Relaxed crystal structures

CaZn3O4 (Cm), relaxed in B3LYP:
{"group": "Cm", "cell": {"a": 12.292, "b": 3.405, "c": 5.856, "beta": 117.95}, "sites": [["Ca", "2a", 0, 0, 0], ["Zn", "2a", 0.2412, 0, 0.8947], ["Zn", "2a", 0.5013, 0, 0.4894], ["Zn", "2a", 0.7542, 0, 0.4144], ["O", "2a", 0.0569, 0, 0.6939], ["O", "2a", 0.3094, 0, 0.2965], ["O", "2a", 0.5729, 0, 0.2531], ["O", "2a", 0.7954, 0, 0.7924]]}

Ca7Zn24PtO32 (P1), relaxed in B3LYP:
{"group": "P1", "cell": {"a": 10.417, "b": 10.493, "c": 10.368, "alpha": 80.8, "beta": 68.3, "gamma": 117.13}, "sites": [["Pt", "1a", 0.7763, 0.6424, 0.6694], ["Ca", "1a", 1.0075, 1.0044, -0.0122], ["Ca", "1a", 0.2428, 0.3802, 0.3822], ["Ca", "1a", 0.5185, 0.7406, 0.7412], ["Ca", "1a", 0.7451, 0.1186, 0.135], ["Ca", "1a", 0.9814, 0.5109, 0.5083], ["Ca", "1a", 0.2573, 0.8719, 0.8766], ["Ca", "1a", 0.4986, 0.2544, 0.2484], ["Zn", "1a", 0.411, 0.4886, 0.5919], ["Zn", "1a", 0.2733, 0.1405, 0.6297], ["Zn", "1a", 0.4337, 0.2635, 0.8349], ["Zn", "1a", 0.6522, 0.8589, 0.9667], ["Zn", "1a", 0.4679, 0.4842, 0.0207], ["Zn", "1a", 0.669, 0.6284, 0.207], ["Zn", "1a", 0.9048, 0.2358, 0.3437], ["Zn", "1a", 0.751, 0.8627, 0.3804], ["Zn", "1a", 0.9364, 0.0102, 0.5841], ["Zn", "1a", 0.1549, 0.6119, 0.7159], ["Zn", "1a", 0.9989, 0.2466, 0.755], ["Zn", "1a", 0.1615, 0.3752, 0.962], ["Zn", "1a", 0.3999, 0.98, 0.0954], ["Zn", "1a", 0.237, 0.6176, 0.1385], ["Zn", "1a", 0.4132, 0.7485, 0.3402], ["Zn", "1a", 0.6579, 0.3648, 0.4666], ["Zn", "1a", 0.4997, 0.9926, 0.5093], ["Zn", "1a", 0.6696, 0.1189, 0.7094], ["Zn", "1a", 0.9267, 0.7607, 0.8192], ["Zn", "1a", 0.742, 0.3455, 0.8853], ["Zn", "1a", 0.9159, 0.5031, 0.0843], ["Zn", "1a", 0.151, 0.1099, 0.216], ["Zn", "1a", 0.9845, 0.7465, 0.2625], ["Zn", "1a", 0.1776, 0.891, 0.4626], ["O", "1a", 0.2201, 0.3004, 0.6027], ["O", "1a", 0.2899, 0.2978, 0.0152], ["O", "1a", 0.2562, 0.0794, 0.8259], ["O", "1a", 0.5408, 0.4135, 0.6246], ["O", "1a", 0.4579, 0.6704, 0.98], ["O", "1a", 0.5558, 0.6806, 0.3822], ["O", "1a", 0.4862, 0.4561, 0.2012], ["O", "1a", 0.7976, 0.7929, -0.0059], ["O", "1a", 0.7197, 0.0377, 0.3592], ["O", "1a", 0.8086, 0.0498, 0.7572], ["O", "1a", 0.7771, 0.8219, 0.5639], ["O", "1a", 0.0476, 0.1714, 0.3783], ["O", "1a", 0.9677, 0.4213, 0.7235], ["O", "1a", 0.0496, 0.4277, 0.1356], ["O", "1a", 0.9862, 0.2009, 0.9507], ["O", "1a", 0.2953, 0.5469, 0.7533], ["O", "1a", 0.2035, 0.791, 0.114], ["O", "1a", 0.3031, 0.805, 0.5095], ["O", "1a", 0.2259, 0.5791, 0.3353], ["O", "1a", 0.5434, 0.9154, 0.1307], ["O", "1a", 0.4793, 0.1725, 0.4686], ["O", "1a", 0.5532, 0.1613, 0.8867], ["O", "1a", 0.4981, 0.9386, 0.6994], ["O", "1a", 0.797, 0.2942, 0.5047], ["O", "1a", 0.6466, 0.4738, 0.8628], ["O", "1a", 0.805, 0.5561, 0.2567], ["O", "1a", 0.7415, 0.3254, 0.0745], ["O", "1a", 0.0425, 0.6731, 0.8745], ["O", "1a", 0.9678, 0.9257, 0.2169], ["O", "1a", 0.0852, 0.9581, 0.6253], ["O", "1a", 0.9745, 0.7247, 0.4645], ["O", "1a", 0.2957, 0.0461, 0.2515]]}

Ca7PbZn24O32 (P1), relaxed in B3LYP:
{"group": "P1", "cell": {"a": 10.518, "b": 10.535, "c": 10.462, "alpha": 80.44, "beta": 68.28, "gamma": 117.46}, "sites": [["Pb", "1a", 0.7412, 0.6135, 0.6304], ["Ca", "1a", 0.9991, 1.0001, 0.0003], ["Ca", "1a", 0.2468, 0.3742, 0.3759], ["Ca", "1a", 0.5012, 0.7479, 0.7497], ["Ca", "1a", 0.7484, 0.122, 0.1268], ["Ca", "1a", 0.9972, 0.5, 0.5011], ["Ca", "1a", 0.2514, 0.8728, 0.8751], ["Ca", "1a", 0.5007, 0.2514, 0.2479], ["Zn", "1a", 0.3981, 0.4838, 0.5907], ["Zn", "1a", 0.2526, 0.1255, 0.6321], ["Zn", "1a", 0.4143, 0.2463, 0.8383], ["Zn", "1a", 0.6533, 0.8608, 0.9674], ["Zn", "1a", 0.496, 0.4962, 0.011], ["Zn", "1a", 0.6678, 0.6262, 0.2132], ["Zn", "1a", 0.9048, 0.2354, 0.3413], ["Zn", "1a", 0.7487, 0.8714, 0.3805], ["Zn", "1a", 0.924, 0.005, 0.588], ["Zn", "1a", 0.1541, 0.6108, 0.7167], ["Zn", "1a", 0.9952, 0.2455, 0.759], ["Zn", "1a", 0.1688, 0.3762, 0.962], ["Zn", "1a", 0.404, 0.9862, 0.0919], ["Zn", "1a", 0.2473, 0.6213, 0.1332], ["Zn", "1a", 0.4169, 0.7505, 0.3376], ["Zn", "1a", 0.6532, 0.3565, 0.4628], ["Zn", "1a", 0.498, 0.994, 0.5075], ["Zn", "1a", 0.6684, 0.1257, 0.7118], ["Zn", "1a", 0.9089, 0.7405, 0.8437], ["Zn", "1a", 0.7484, 0.3699, 0.8846], ["Zn", "1a", 0.9194, 0.5005, 0.0869], ["Zn", "1a", 0.1546, 0.111, 0.2164], ["Zn", "1a", 0.9984, 0.7476, 0.2547], ["Zn", "1a", 0.1735, 0.882, 0.4628], ["O", "1a", 0.2103, 0.293, 0.6025], ["O", "1a", 0.3072, 0.305, 0.0071], ["O", "1a", 0.2392, 0.0722, 0.8273], ["O", "1a", 0.5234, 0.3985, 0.6236], ["O", "1a", 0.4657, 0.6711, 0.9773], ["O", "1a", 0.5554, 0.6805, 0.3836], ["O", "1a", 0.4907, 0.4533, 0.2032], ["O", "1a", 0.7939, 0.7958, 0.0041], ["O", "1a", 0.7174, 0.0453, 0.3521], ["O", "1a", 0.8051, 0.0541, 0.7589], ["O", "1a", 0.7495, 0.8334, 0.5716], ["O", "1a", 0.0452, 0.1691, 0.3766], ["O", "1a", 0.966, 0.4215, 0.7266], ["O", "1a", 0.0574, 0.4297, 0.1331], ["O", "1a", 0.9927, 0.2038, 0.95], ["O", "1a", 0.2949, 0.5447, 0.7514], ["O", "1a", 0.2167, 0.7963, 0.1021], ["O", "1a", 0.306, 0.804, 0.5085], ["O", "1a", 0.2402, 0.5778, 0.3263], ["O", "1a", 0.5434, 0.9188, 0.1276], ["O", "1a", 0.4651, 0.1663, 0.474], ["O", "1a", 0.5563, 0.18, 0.8826], ["O", "1a", 0.4948, 0.9514, 0.699], ["O", "1a", 0.7951, 0.2942, 0.501], ["O", "1a", 0.7184, 0.5458, 0.8665], ["O", "1a", 0.8072, 0.5548, 0.2571], ["O", "1a", 0.744, 0.3261, 0.0763], ["O", "1a", 0.0468, 0.6693, 0.8775], ["O", "1a", 0.967, 0.9217, 0.226], ["O", "1a", 0.0591, 0.9321, 0.6342], ["O", "1a", 1, 0.711, 0.4452], ["O", "1a", 0.2961, 0.0462, 0.2511]]}

Ca7Zn24GeO32 (P1), relaxed in B3LYP:
{"group": "P1", "cell": {"a": 10.481, "b": 10.535, "c": 10.34, "alpha": 80.08, "beta": 68.37, "gamma": 117.16}, "sites": [["Ge", "1a", 0.75, 0.6267, 0.6212], ["Ca", "1a", 0.9937, 0.9972, -0.0001], ["Ca", "1a", 0.2496, 0.378, 0.3699], ["Ca", "1a", 0.5108, 0.7468, 0.7429], ["Ca", "1a", 0.7481, 0.1272, 0.1296], ["Ca", "1a", 0.9929, 0.5055, 0.5012], ["Ca", "1a", 0.2494, 0.8655, 0.88], ["Ca", "1a", 0.4948, 0.2482, 0.247], ["Zn", "1a", 0.401, 0.4846, 0.5907], ["Zn", "1a", 0.2777, 0.1482, 0.6327], ["Zn", "1a", 0.4162, 0.2472, 0.8376], ["Zn", "1a", 0.6527, 0.8615, 0.9674], ["Zn", "1a", 0.5044, 0.5039, -0.0018], ["Zn", "1a", 0.669, 0.6252, 0.2124], ["Zn", "1a", 0.9045, 0.233, 0.3446], ["Zn", "1a", 0.7516, 0.8661, 0.3846], ["Zn", "1a", 0.9347, 0.0084, 0.5909], ["Zn", "1a", 0.1544, 0.6103, 0.7168], ["Zn", "1a", 0.9956, 0.2477, 0.7577], ["Zn", "1a", 0.1697, 0.3765, 0.962], ["Zn", "1a", 0.4038, 0.9855, 0.0935], ["Zn", "1a", 0.2445, 0.6194, 0.1345], ["Zn", "1a", 0.4181, 0.7509, 0.3388], ["Zn", "1a", 0.6562, 0.358, 0.4627], ["Zn", "1a", 0.4985, 0.9912, 0.5094], ["Zn", "1a", 0.6686, 0.1249, 0.7134], ["Zn", "1a", 0.9179, 0.7506, 0.8332], ["Zn", "1a", 0.7502, 0.3775, 0.8754], ["Zn", "1a", 0.9166, 0.5007, 0.0878], ["Zn", "1a", 0.1559, 0.1123, 0.2147], ["Zn", "1a", 0.9936, 0.7478, 0.2636], ["Zn", "1a", 0.1729, 0.8854, 0.4713], ["O", "1a", 0.2082, 0.2968, 0.5996], ["O", "1a", 0.3125, 0.3095, 0.0063], ["O", "1a", 0.2349, 0.0625, 0.8405], ["O", "1a", 0.4911, 0.3641, 0.624], ["O", "1a", 0.4644, 0.6732, 0.9767], ["O", "1a", 0.5589, 0.6821, 0.3832], ["O", "1a", 0.497, 0.4571, 0.1931], ["O", "1a", 0.7921, 0.7924, 0.0014], ["O", "1a", 0.7195, 0.0385, 0.3576], ["O", "1a", 0.8062, 0.0538, 0.7594], ["O", "1a", 0.766, 0.8175, 0.58], ["O", "1a", 0.046, 0.1676, 0.378], ["O", "1a", 0.967, 0.4239, 0.7247], ["O", "1a", 0.0549, 0.4285, 0.1347], ["O", "1a", 0.9915, 0.2047, 0.9526], ["O", "1a", 0.2972, 0.547, 0.7513], ["O", "1a", 0.2104, 0.7926, 0.114], ["O", "1a", 0.3057, 0.8037, 0.5093], ["O", "1a", 0.2381, 0.5797, 0.3298], ["O", "1a", 0.5469, 0.9221, 0.1281], ["O", "1a", 0.4742, 0.165, 0.4668], ["O", "1a", 0.5587, 0.1825, 0.8838], ["O", "1a", 0.4967, 0.9472, 0.7028], ["O", "1a", 0.7978, 0.2949, 0.5018], ["O", "1a", 0.736, 0.5726, 0.8208], ["O", "1a", 0.8106, 0.558, 0.2582], ["O", "1a", 0.7415, 0.3324, 0.0708], ["O", "1a", 0.044, 0.6685, 0.877], ["O", "1a", 0.9685, 0.9228, 0.2264], ["O", "1a", 0.0739, 0.9458, 0.6347], ["O", "1a", 0.9733, 0.7097, 0.4761], ["O", "1a", 0.2906, 0.0403, 0.2547]]}

Ca7Zn24GeO32 (P1), relaxed in MS2:
{"group": "P1", "cell": {"a": 10.401, "b": 10.411, "c": 10.271, "alpha": 80.76, "beta": 68.95, "gamma": 119.01}, "sites": [["Ge", "1a", 0.747, 0.6215, 0.6268], ["Ca", "1a", 1.0066, 1.005, -0.0058], ["Ca", "1a", 0.2551, 0.3783, 0.3743], ["Ca", "1a", 0.5136, 0.7577, 0.7465], ["Ca", "1a", 0.7577, 0.1342, 0.1325], ["Ca", "1a", 1.0049, 0.5101, 0.5012], ["Ca", "1a", 0.2545, 0.8784, 0.8824], ["Ca", "1a", 0.4975, 0.2483, 0.249], ["Zn", "1a", 0.4044, 0.4934, 0.5932], ["Zn", "1a", 0.2586, 0.1281, 0.6294], ["Zn", "1a", 0.4259, 0.2559, 0.8453], ["Zn", "1a", 0.6525, 0.861, 0.9717], ["Zn", "1a", 0.4911, 0.4988, 0.0016], ["Zn", "1a", 0.6702, 0.6261, 0.2075], ["Zn", "1a", 0.9027, 0.2298, 0.3501], ["Zn", "1a", 0.7437, 0.86, 0.3797], ["Zn", "1a", 0.928, 0.0019, 0.5914], ["Zn", "1a", 0.1539, 0.6113, 0.7214], ["Zn", "1a", 0.9961, 0.2422, 0.7552], ["Zn", "1a", 0.1702, 0.3789, 0.9608], ["Zn", "1a", 0.4017, 0.9794, 0.1003], ["Zn", "1a", 0.2361, 0.6117, 0.1352], ["Zn", "1a", 0.4211, 0.7537, 0.3357], ["Zn", "1a", 0.666, 0.3636, 0.4613], ["Zn", "1a", 0.4911, 0.9897, 0.5103], ["Zn", "1a", 0.6714, 0.1283, 0.7122], ["Zn", "1a", 0.9107, 0.7424, 0.8373], ["Zn", "1a", 0.7482, 0.3647, 0.8751], ["Zn", "1a", 0.9192, 0.5038, 0.0854], ["Zn", "1a", 0.1522, 0.1089, 0.2199], ["Zn", "1a", 0.9859, 0.7421, 0.2607], ["Zn", "1a", 0.1674, 0.8796, 0.4708], ["O", "1a", 0.2202, 0.2963, 0.6046], ["O", "1a", 0.3001, 0.3002, 0.0109], ["O", "1a", 0.256, 0.0878, 0.8203], ["O", "1a", 0.5767, 0.4507, 0.6252], ["O", "1a", 0.4582, 0.67, 0.9809], ["O", "1a", 0.5503, 0.6722, 0.381], ["O", "1a", 0.4949, 0.4534, 0.1877], ["O", "1a", 0.7946, 0.7929, -0.0027], ["O", "1a", 0.7094, 0.0296, 0.367], ["O", "1a", 0.8005, 0.0445, 0.7559], ["O", "1a", 0.7484, 0.7947, 0.5791], ["O", "1a", 0.0404, 0.1608, 0.3835], ["O", "1a", 0.967, 0.4167, 0.7271], ["O", "1a", 0.0426, 0.4167, 0.1368], ["O", "1a", 0.991, 0.2026, 0.9476], ["O", "1a", 0.2981, 0.5504, 0.7523], ["O", "1a", 0.2018, 0.7844, 0.1198], ["O", "1a", 0.2953, 0.7973, 0.5079], ["O", "1a", 0.241, 0.577, 0.3238], ["O", "1a", 0.5506, 0.9248, 0.1279], ["O", "1a", 0.4723, 0.1722, 0.4757], ["O", "1a", 0.5504, 0.1701, 0.8878], ["O", "1a", 0.4917, 0.9511, 0.7], ["O", "1a", 0.8004, 0.2967, 0.5022], ["O", "1a", 0.7234, 0.5603, 0.814], ["O", "1a", 0.801, 0.5502, 0.2573], ["O", "1a", 0.7405, 0.3319, 0.0672], ["O", "1a", 0.0444, 0.6728, 0.876], ["O", "1a", 0.9619, 0.917, 0.2277], ["O", "1a", 0.0624, 0.9344, 0.6339], ["O", "1a", 0.951, 0.6916, 0.4785], ["O", "1a", 0.2828, 0.0321, 0.2593]]}

Ca7Zn24GeO32 (P1), no spin, relaxed in B3LYP:
{"group": "P1", "cell": {"a": 10.513, "b": 10.519, "c": 10.438, "alpha": 80.61, "beta": 68.53, "gamma": 118.24}, "sites": [["Ge", "1a", 0.7463, 0.6208, 0.6281], ["Ca", "1a", 0.0049, 0.0021, 0.9967], ["Ca", "1a", 0.251, 0.3763, 0.3758], ["Ca", "1a", 0.5065, 0.7485, 0.7505], ["Ca", "1a", 0.7516, 0.1274, 0.1301], ["Ca", "1a", -0.0039, 0.5024, 0.5052], ["Ca", "1a", 0.2539, 0.8763, 0.8799], ["Ca", "1a", 0.4974, 0.2483, 0.2505], ["Zn", "1a", 0.4063, 0.4942, 0.5912], ["Zn", "1a", 0.2576, 0.1278, 0.6308], ["Zn", "1a", 0.4238, 0.2538, 0.8436], ["Zn", "1a", 0.6534, 0.8609, 0.9692], ["Zn", "1a", 0.4904, 0.4965, 0.0039], ["Zn", "1a", 0.6673, 0.6244, 0.2081], ["Zn", "1a", 0.9041, 0.2316, 0.3455], ["Zn", "1a", 0.744, 0.8614, 0.3804], ["Zn", "1a", 0.9249, -0.0002, 0.5908], ["Zn", "1a", 0.154, 0.6121, 0.7188], ["Zn", "1a", 0.9987, 0.2442, 0.756], ["Zn", "1a", 0.1668, 0.3751, 0.9619], ["Zn", "1a", 0.4013, 0.9813, 0.0979], ["Zn", "1a", 0.2382, 0.6148, 0.1364], ["Zn", "1a", 0.4159, 0.7504, 0.337], ["Zn", "1a", 0.6651, 0.3646, 0.4611], ["Zn", "1a", 0.4951, 0.9921, 0.5097], ["Zn", "1a", 0.669, 0.1239, 0.7121], ["Zn", "1a", 0.9114, 0.7438, 0.8357], ["Zn", "1a", 0.7474, 0.3651, 0.8766], ["Zn", "1a", 0.9173, 0.5011, 0.0844], ["Zn", "1a", 0.1521, 0.1083, 0.2198], ["Zn", "1a", 0.9859, 0.7412, 0.2607], ["Zn", "1a", 0.1659, 0.8777, 0.47], ["O", "1a", 0.2228, 0.2995, 0.6017], ["O", "1a", 0.3004, 0.3002, 0.0116], ["O", "1a", 0.2529, 0.0842, 0.8222], ["O", "1a", 0.5774, 0.4512, 0.6247], ["O", "1a", 0.4597, 0.6708, 0.9808], ["O", "1a", 0.5519, 0.676, 0.38], ["O", "1a", 0.4914, 0.4515, 0.1918], ["O", "1a", 0.7961, 0.7943, 0.9991], ["O", "1a", 0.7135, 0.0353, 0.3598], ["O", "1a", 0.8041, 0.0479, 0.7562], ["O", "1a", 0.7461, 0.7942, 0.5806], ["O", "1a", 0.0414, 0.1625, 0.3833], ["O", "1a", 0.9679, 0.4185, 0.7265], ["O", "1a", 0.0476, 0.4219, 0.1349], ["O", "1a", 0.9892, 0.1994, 0.9499], ["O", "1a", 0.2953, 0.5477, 0.7535], ["O", "1a", 0.2047, 0.7889, 0.1146], ["O", "1a", 0.2993, 0.8013, 0.5077], ["O", "1a", 0.2348, 0.5743, 0.3282], ["O", "1a", 0.5465, 0.9209, 0.1288], ["O", "1a", 0.4736, 0.174, 0.4751], ["O", "1a", 0.5524, 0.1713, 0.8865], ["O", "1a", 0.4919, 0.9465, 0.7006], ["O", "1a", 0.7986, 0.2938, 0.5022], ["O", "1a", 0.7256, 0.5626, 0.8149], ["O", "1a", 0.8027, 0.5516, 0.2555], ["O", "1a", 0.7389, 0.3284, 0.0694], ["O", "1a", 0.0453, 0.6731, 0.8767], ["O", "1a", 0.9634, 0.9183, 0.2273], ["O", "1a", 0.0645, 0.9371, 0.6326], ["O", "1a", 0.951, 0.6905, 0.4787], ["O", "1a", 0.2867, 0.0357, 0.2595]]}

BaCa7Zn24O32 (P1), no spin, relaxed in B3LYP:
{"group": "P1", "cell": {"a": 10.542, "b": 10.576, "c": 10.453, "alpha": 80.53, "beta": 68.51, "gamma": 117.63}, "sites": [["Ba", "1a", 0.7492, 0.6238, 0.6216], ["Ca", "1a", 0.9967, 0.9992, 0.0048], ["Ca", "1a", 0.2493, 0.3729, 0.3746], ["Ca", "1a", 0.4943, 0.7516, 0.7518], ["Ca", "1a", 0.7482, 0.1224, 0.1229], ["Ca", "1a", 1.0041, 0.497, 0.4966], ["Ca", "1a", 0.2485, 0.8743, 0.8722], ["Ca", "1a", 0.5032, 0.2527, 0.2461], ["Zn", "1a", 0.3956, 0.4805, 0.5925], ["Zn", "1a", 0.2466, 0.1216, 0.6328], ["Zn", "1a", 0.4104, 0.2432, 0.84], ["Zn", "1a", 0.6543, 0.8605, 0.9667], ["Zn", "1a", 0.496, 0.495, 0.0131], ["Zn", "1a", 0.6691, 0.6266, 0.2151], ["Zn", "1a", 0.9054, 0.2377, 0.3393], ["Zn", "1a", 0.7479, 0.8777, 0.3802], ["Zn", "1a", 0.9202, 0.0081, 0.5876], ["Zn", "1a", 0.1539, 0.6105, 0.7162], ["Zn", "1a", 0.995, 0.2461, 0.7599], ["Zn", "1a", 0.169, 0.3763, 0.9627], ["Zn", "1a", 0.4051, 0.9866, 0.09], ["Zn", "1a", 0.252, 0.6236, 0.1307], ["Zn", "1a", 0.4189, 0.7505, 0.3373], ["Zn", "1a", 0.649, 0.3533, 0.4651], ["Zn", "1a", 0.4994, 0.9969, 0.5056], ["Zn", "1a", 0.668, 0.1272, 0.712], ["Zn", "1a", 0.9046, 0.736, 0.8475], ["Zn", "1a", 0.7488, 0.37, 0.8861], ["Zn", "1a", 0.9206, 0.5007, 0.0878], ["Zn", "1a", 0.1544, 0.1104, 0.2176], ["Zn", "1a", 1.0061, 0.7486, 0.2501], ["Zn", "1a", 0.178, 0.8813, 0.4585], ["O", "1a", 0.2079, 0.2913, 0.6032], ["O", "1a", 0.3064, 0.3041, 0.0078], ["O", "1a", 0.2337, 0.0712, 0.8284], ["O", "1a", 0.5203, 0.3951, 0.6268], ["O", "1a", 0.4689, 0.6708, 0.9748], ["O", "1a", 0.5569, 0.6803, 0.3854], ["O", "1a", 0.4929, 0.4536, 0.2046], ["O", "1a", 0.7941, 0.7955, 0.0052], ["O", "1a", 0.7177, 0.0512, 0.3473], ["O", "1a", 0.8047, 0.0567, 0.7607], ["O", "1a", 0.74, 0.8487, 0.5723], ["O", "1a", 0.046, 0.1717, 0.3743], ["O", "1a", 0.9654, 0.4218, 0.7265], ["O", "1a", 0.06, 0.4322, 0.1322], ["O", "1a", 0.9934, 0.2038, 0.9505], ["O", "1a", 0.2943, 0.5432, 0.7515], ["O", "1a", 0.2226, 0.7983, 0.0945], ["O", "1a", 0.3094, 0.8044, 0.5085], ["O", "1a", 0.2471, 0.5774, 0.3224], ["O", "1a", 0.5427, 0.9172, 0.127], ["O", "1a", 0.4605, 0.1654, 0.4751], ["O", "1a", 0.5564, 0.1816, 0.8821], ["O", "1a", 0.4924, 0.9566, 0.6986], ["O", "1a", 0.7938, 0.2948, 0.5008], ["O", "1a", 0.714, 0.5398, 0.873], ["O", "1a", 0.8077, 0.5546, 0.2589], ["O", "1a", 0.746, 0.3264, 0.077], ["O", "1a", 0.0454, 0.6675, 0.8774], ["O", "1a", 0.9652, 0.9183, 0.231], ["O", "1a", 0.0526, 0.9263, 0.633], ["O", "1a", 1.021, 0.7106, 0.431], ["O", "1a", 0.299, 0.0485, 0.2483]]}

Ca7CuZn24O32 (P1), relaxed in B3LYP:
{"group": "P1", "cell": {"a": 10.435, "b": 10.459, "c": 10.407, "alpha": 80.75, "beta": 68.32, "gamma": 117.75}, "sites": [["Cu", "1a", 0.7554, 0.6316, 0.6187], ["Ca", "1a", 1.0035, 1.0002, -0.0061], ["Ca", "1a", 0.249, 0.3782, 0.3768], ["Ca", "1a", 0.5111, 0.746, 0.7472], ["Ca", "1a", 0.7517, 0.1268, 0.1276], ["Ca", "1a", 0.9914, 0.5054, 0.5064], ["Ca", "1a", 0.2534, 0.8736, 0.8766], ["Ca", "1a", 0.4979, 0.2494, 0.2532], ["Zn", "1a", 0.4116, 0.4896, 0.5916], ["Zn", "1a", 0.2535, 0.124, 0.6324], ["Zn", "1a", 0.4269, 0.258, 0.8355], ["Zn", "1a", 0.6538, 0.861, 0.9676], ["Zn", "1a", 0.4999, 0.4977, 0.0026], ["Zn", "1a", 0.6682, 0.6263, 0.2099], ["Zn", "1a", 0.9042, 0.2351, 0.3441], ["Zn", "1a", 0.7495, 0.8666, 0.3816], ["Zn", "1a", 0.9236, -0.0016, 0.5864], ["Zn", "1a", 0.1556, 0.6114, 0.7175], ["Zn", "1a", 1.0001, 0.2468, 0.7553], ["Zn", "1a", 0.1691, 0.3765, 0.9618], ["Zn", "1a", 0.4038, 0.9856, 0.0935], ["Zn", "1a", 0.2431, 0.619, 0.1353], ["Zn", "1a", 0.4168, 0.7515, 0.3384], ["Zn", "1a", 0.6582, 0.3663, 0.4686], ["Zn", "1a", 0.4976, 0.9945, 0.5096], ["Zn", "1a", 0.6699, 0.1243, 0.7124], ["Zn", "1a", 0.903, 0.7346, 0.8355], ["Zn", "1a", 0.747, 0.3726, 0.8793], ["Zn", "1a", 0.9173, 0.502, 0.0866], ["Zn", "1a", 0.1555, 0.113, 0.2148], ["Zn", "1a", 0.9911, 0.7464, 0.2612], ["Zn", "1a", 0.164, 0.8771, 0.4662], ["O", "1a", 0.2223, 0.2988, 0.6009], ["O", "1a", 0.3057, 0.3043, 0.0083], ["O", "1a", 0.2517, 0.0813, 0.8225], ["O", "1a", 0.5598, 0.4332, 0.6287], ["O", "1a", 0.4625, 0.6702, 0.9794], ["O", "1a", 0.5545, 0.6782, 0.3824], ["O", "1a", 0.491, 0.4528, 0.1968], ["O", "1a", 0.7942, 0.7921, -0.0006], ["O", "1a", 0.716, 0.0408, 0.3557], ["O", "1a", 0.8072, 0.0508, 0.7563], ["O", "1a", 0.7549, 0.8138, 0.5707], ["O", "1a", 0.0446, 0.1677, 0.3792], ["O", "1a", 0.9671, 0.4202, 0.7267], ["O", "1a", 0.0518, 0.4261, 0.1345], ["O", "1a", 0.9926, 0.2021, 0.9485], ["O", "1a", 0.2968, 0.546, 0.7523], ["O", "1a", 0.2102, 0.7935, 0.1083], ["O", "1a", 0.3019, 0.8039, 0.5089], ["O", "1a", 0.2342, 0.5781, 0.3298], ["O", "1a", 0.5457, 0.9201, 0.1283], ["O", "1a", 0.4722, 0.1736, 0.477], ["O", "1a", 0.5559, 0.1759, 0.8843], ["O", "1a", 0.4955, 0.9459, 0.7], ["O", "1a", 0.7958, 0.2943, 0.5039], ["O", "1a", 0.7164, 0.5489, 0.835], ["O", "1a", 0.8041, 0.5539, 0.2585], ["O", "1a", 0.7402, 0.3288, 0.0726], ["O", "1a", 0.0437, 0.6703, 0.8768], ["O", "1a", 0.9679, 0.9243, 0.2211], ["O", "1a", 0.062, 0.9343, 0.6342], ["O", "1a", 0.9711, 0.7051, 0.4627], ["O", "1a", 0.2919, 0.042, 0.255]]}

Ca7Zn24SnO32 (P1), relaxed in B3LYP:
{"group": "P1", "cell": {"a": 10.473, "b": 10.596, "c": 10.454, "alpha": 80.61, "beta": 67.95, "gamma": 117.81}, "sites": [["Sn", "1a", 0.7143, 0.6165, 0.6489], ["Ca", "1a", 0.9999, 1.0026, -0.0014], ["Ca", "1a", 0.2504, 0.3832, 0.3763], ["Ca", "1a", 0.5025, 0.7497, 0.7499], ["Ca", "1a", 0.748, 0.1259, 0.128], ["Ca", "1a", 0.9878, 0.5032, 0.508], ["Ca", "1a", 0.2498, 0.8742, 0.8835], ["Ca", "1a", 0.4919, 0.2481, 0.2503], ["Zn", "1a", 0.4061, 0.487, 0.5912], ["Zn", "1a", 0.2549, 0.126, 0.6314], ["Zn", "1a", 0.4196, 0.2496, 0.8376], ["Zn", "1a", 0.6541, 0.8619, 0.9676], ["Zn", "1a", 0.4988, 0.4997, 0.003], ["Zn", "1a", 0.6679, 0.6259, 0.2101], ["Zn", "1a", 0.9064, 0.2351, 0.3418], ["Zn", "1a", 0.7463, 0.8716, 0.3792], ["Zn", "1a", 0.9282, 0.0106, 0.5862], ["Zn", "1a", 0.1544, 0.6111, 0.7177], ["Zn", "1a", 0.9994, 0.2476, 0.7574], ["Zn", "1a", 0.1708, 0.3777, 0.9609], ["Zn", "1a", 0.4007, 0.9826, 0.0969], ["Zn", "1a", 0.2415, 0.619, 0.137], ["Zn", "1a", 0.4147, 0.7514, 0.3388], ["Zn", "1a", 0.6595, 0.3574, 0.4584], ["Zn", "1a", 0.4937, 0.9927, 0.5096], ["Zn", "1a", 0.6686, 0.1246, 0.712], ["Zn", "1a", 0.9133, 0.7426, 0.8405], ["Zn", "1a", 0.7483, 0.3673, 0.8836], ["Zn", "1a", 0.9182, 0.5008, 0.0864], ["Zn", "1a", 0.153, 0.1115, 0.2169], ["Zn", "1a", 0.9853, 0.7437, 0.2657], ["Zn", "1a", 0.1588, 0.875, 0.4707], ["O", "1a", 0.2195, 0.2967, 0.6009], ["O", "1a", 0.3063, 0.303, 0.0081], ["O", "1a", 0.2447, 0.0765, 0.8251], ["O", "1a", 0.5481, 0.4118, 0.6179], ["O", "1a", 0.4634, 0.6724, 0.9797], ["O", "1a", 0.5535, 0.6795, 0.3815], ["O", "1a", 0.4918, 0.4546, 0.1959], ["O", "1a", 0.7956, 0.7959, 0.0013], ["O", "1a", 0.7157, 0.0445, 0.3531], ["O", "1a", 0.8067, 0.0556, 0.7589], ["O", "1a", 0.7587, 0.8416, 0.5643], ["O", "1a", 0.052, 0.1758, 0.3747], ["O", "1a", 0.9681, 0.4199, 0.726], ["O", "1a", 0.055, 0.4285, 0.1328], ["O", "1a", 0.9932, 0.2045, 0.9498], ["O", "1a", 0.2958, 0.5462, 0.7504], ["O", "1a", 0.2063, 0.791, 0.1153], ["O", "1a", 0.2976, 0.8023, 0.5092], ["O", "1a", 0.2325, 0.5792, 0.3311], ["O", "1a", 0.5442, 0.9198, 0.1287], ["O", "1a", 0.4685, 0.1682, 0.4716], ["O", "1a", 0.5539, 0.1753, 0.8861], ["O", "1a", 0.4916, 0.95, 0.7008], ["O", "1a", 0.7979, 0.2936, 0.5013], ["O", "1a", 0.7314, 0.5501, 0.8478], ["O", "1a", 0.8057, 0.5547, 0.256], ["O", "1a", 0.7395, 0.3266, 0.0769], ["O", "1a", 0.0498, 0.6721, 0.8778], ["O", "1a", 0.9663, 0.922, 0.2244], ["O", "1a", 0.0602, 0.9358, 0.6352], ["O", "1a", 0.9516, 0.6944, 0.478], ["O", "1a", 0.2851, 0.036, 0.2588]]}
